Relaxed crystal structures

BiInF6 (Pmc21), relaxed in r2SCAN+rVV10:
{"group": "Pmc2_1", "cell": {"a": 6.877, "b": 4.728, "c": 6.084}, "sites": [["In", "2a", 0, 0.7845, 0.368], ["Bi", "2b", 0.5, 0.7141, 0.6383], ["F", "2a", 0, 0.4023, 0.5518], ["F", "2b", 0.5, 0.1523, 0.4937], ["F", "4c", 0.1757, 0.0842, 0.162], ["F", "4c", 0.2999, 0.384, 0.8392]]}

BiIn2O2F5 (Cmc21), relaxed in r2SCAN+rVV10:
{"group": "Cmc2_1", "cell": {"a": 17.01, "b": 5.376, "c": 5.648}, "sites": [["Bi", "4a", 0, 0.7366, 0.638], ["In", "8b", 0.1958, 0.7725, 0.2583], ["O", "8b", 0.2376, 0.5011, 0.0056], ["F", "4a", 0, 0.1242, 0.5039], ["F", "8b", 0.0832, 0.4009, 0.8133], ["F", "8b", 0.1226, 0.0965, 0.2044]]}

BiIn2O2F5 (Pnma), relaxed in r2SCAN+rVV10:
{"group": "Pnma", "cell": {"a": 6.171, "b": 18.132, "c": 4.868}, "sites": [["Bi", "4c", 0.4492, 0.25, 0.9785], ["In", "8d", 0.1685, 0.0658, 0.0006], ["O", "8d", 0.373, 0.0357, 0.6868], ["F", "4c", 0.2969, 0.25, 0.3945], ["F", "8d", 0.6471, 0.1776, 0.6502], ["F", "8d", 0.9609, 0.125, 0.3281]]}

InOF (P21/c), relaxed in r2SCAN+rVV10:
{"group": "P2_1/c", "cell": {"a": 6.692, "b": 4.905, "c": 6.005, "beta": 124.99}, "sites": [["In", "4e", 0.2223, 1.0077, -0.0249], ["O", "4e", 0.1216, 0.1702, 0.2172], ["F", "4e", 0.4005, 0.6738, 0.289]]}

BiInOF4 (P21/c), relaxed in r2SCAN+rVV10:
{"group": "P2_1/c", "cell": {"a": 12.821, "b": 4.811, "c": 6.286, "beta": 100.62}, "sites": [["Bi", "4e", 0.3588, 0.9721, 0.5813], ["In", "4e", 0.0945, -0.0001, 0.2012], ["O", "4e", 0.0522, 0.6857, 0.3916], ["F", "4e", 0.1793, 0.3284, 0.0241], ["F", "4e", 0.2556, 0.6455, 0.7403], ["F", "4e", 0.3617, 0.3919, 0.4253], ["F", "4e", 0.4663, 0.6377, 0.8193]]}

Bi3In2O2F11 (Pnma), relaxed in r2SCAN+rVV10:
{"group": "Pnma", "cell": {"a": 6.352, "b": 32.292, "c": 4.769}, "sites": [["Bi", "8d", 0.4446, 0.1399, 0.9703], ["Bi", "4c", 0.174, 0.25, 0.0371], ["In", "8d", 0.1638, 0.0369, -0.0006], ["O", "8d", 0.3708, 0.0206, 0.6843], ["F", "8d", 0.9548, 0.0699, 0.3293], ["F", "8d", 0.6432, 0.0998, 0.6437], ["F", "8d", 0.2857, 0.1412, 0.393], ["F", "8d", 0.6427, 0.1817, 0.636], ["F", "8d", 0.9786, 0.2082, 0.3653], ["F", "4c", 0.335, 0.25, 0.6097]]}

Bi2In3OF13 (P-1), relaxed in r2SCAN+rVV10:
{"group": "P-1", "cell": {"a": 16.755, "b": 4.797, "c": 6.084, "alpha": 88.89, "beta": 85.77, "gamma": 92.22}, "sites": [["In", "1a", 0, 0, 0], ["In", "1g", 0, 0.5, 0.5], ["In", "2i", 0.1958, 0.9177, 0.2213], ["In", "2i", 0.1755, 0.4577, 0.7412], ["Bi", "2i", 0.3947, 0.0215, 0.8857], ["Bi", "2i", 0.3886, 0.45, 0.3953], ["O", "2i", 0.0536, 0.3162, 0.7703], ["F", "2i", 0.0422, 0.1773, 0.2878], ["F", "2i", 0.184, 0.2978, 0.0593], ["F", "2i", 0.1914, 0.141, 0.512], ["F", "2i", 0.1187, 0.6843, 0.4679], ["F", "2i", 0.1069, 0.7769, 1.014], ["F", "2i", 0.2633, 0.6282, 0.389], ["F", "2i", 0.249, 0.7918, 0.8912], ["F", "2i", 0.3066, 0.3398, 0.7221], ["F", "2i", 0.3149, 0.1058, 0.2046], ["F", "2i", 0.3911, 0.5909, 0.0435], ["F", "2i", 0.3957, 0.8812, 0.5332], ["F", "2i", 0.4751, 0.36, 0.6833], ["F", "2i", 0.4752, 0.1399, 0.1681]]}

BiInWO6 (Pca21), relaxed in r2SCAN+rVV10:
{"group": "Pca2_1", "cell": {"a": 5.232, "b": 16.15, "c": 5.469}, "sites": [["Bi", "4a", 0.5131, 0.4184, 0.976], ["In", "4a", 0.4618, 0.0617, 0.8728], ["W", "4a", -0.0071, 0.2379, -0.0116], ["O", "4a", 0.157, 0.1383, 0.0488], ["O", "4a", 0.2369, 0.9771, 0.1315], ["O", "4a", 0.2324, 0.5066, 0.251], ["O", "4a", 0.793, 0.2027, 0.3317], ["O", "4a", 0.3111, 0.2721, 0.2425], ["O", "4a", 0.6046, 0.3431, 0.5898]]}

BiZnInOF6 (P21/c), relaxed in r2SCAN+rVV10:
{"group": "P2_1/c", "cell": {"a": 17.699, "b": 4.827, "c": 6.15, "beta": 85.59}, "sites": [["Bi", "4e", 0.3984, 0.9722, 0.6581], ["In", "4e", 0.0696, -0.0147, 0.1464], ["Zn", "4e", 0.2239, 0.0148, 0.4204], ["O", "4e", 0.0336, 0.6916, 0.3655], ["F", "4e", 0.1256, 0.3043, 0.9234], ["F", "4e", 0.1853, 0.6799, 0.6348], ["F", "4e", 0.2695, 0.3286, 0.1944], ["F", "4e", 0.3228, 0.659, 0.8721], ["F", "4e", 0.4006, 0.3962, 0.506], ["F", "4e", 0.4757, 0.6404, 0.8349]]}

Bi3In3O2F14 (Pc), relaxed in r2SCAN+rVV10:
{"group": "Pc", "cell": {"a": 19.634, "b": 4.77, "c": 6.259, "beta": 98.12}, "sites": [["Bi", "2a", 0.401, 0.784, 0.327], ["Bi", "2a", 0.5849, 0.7121, 0.6775], ["Bi", "2a", 0.7688, 0.781, 0.4893], ["In", "2a", 0.0654, 0.7496, 0.2295], ["In", "2a", 0.9414, 0.7482, 0.8464], ["In", "2a", 0.2274, 0.7272, 0.5631], ["O", "2a", 0.0366, 0.4402, 0.4276], ["O", "2a", 0.9705, 0.0605, 0.6508], ["F", "2a", 0.1219, 0.0735, 0.0364], ["F", "2a", 0.8865, 0.4241, 1.0315], ["F", "2a", 0.1676, 0.4458, 0.7782], ["F", "2a", 0.2308, 0.0786, 0.3617], ["F", "2a", 0.2888, 0.4117, 0.7457], ["F", "2a", 0.3337, 0.1257, 0.1054], ["F", "2a", 0.4034, 0.3555, 0.4841], ["F", "2a", 0.4719, 0.1132, 0.1611], ["F", "2a", 0.5152, 0.3861, 0.8421], ["F", "2a", 0.5854, 0.1426, 0.5211], ["F", "2a", 0.6554, 0.3848, 0.9037], ["F", "2a", 0.6995, 0.113, 0.2616], ["F", "2a", 0.7671, 0.3541, 0.6432], ["F", "2a", 0.8371, 0.1024, 0.3209]]}
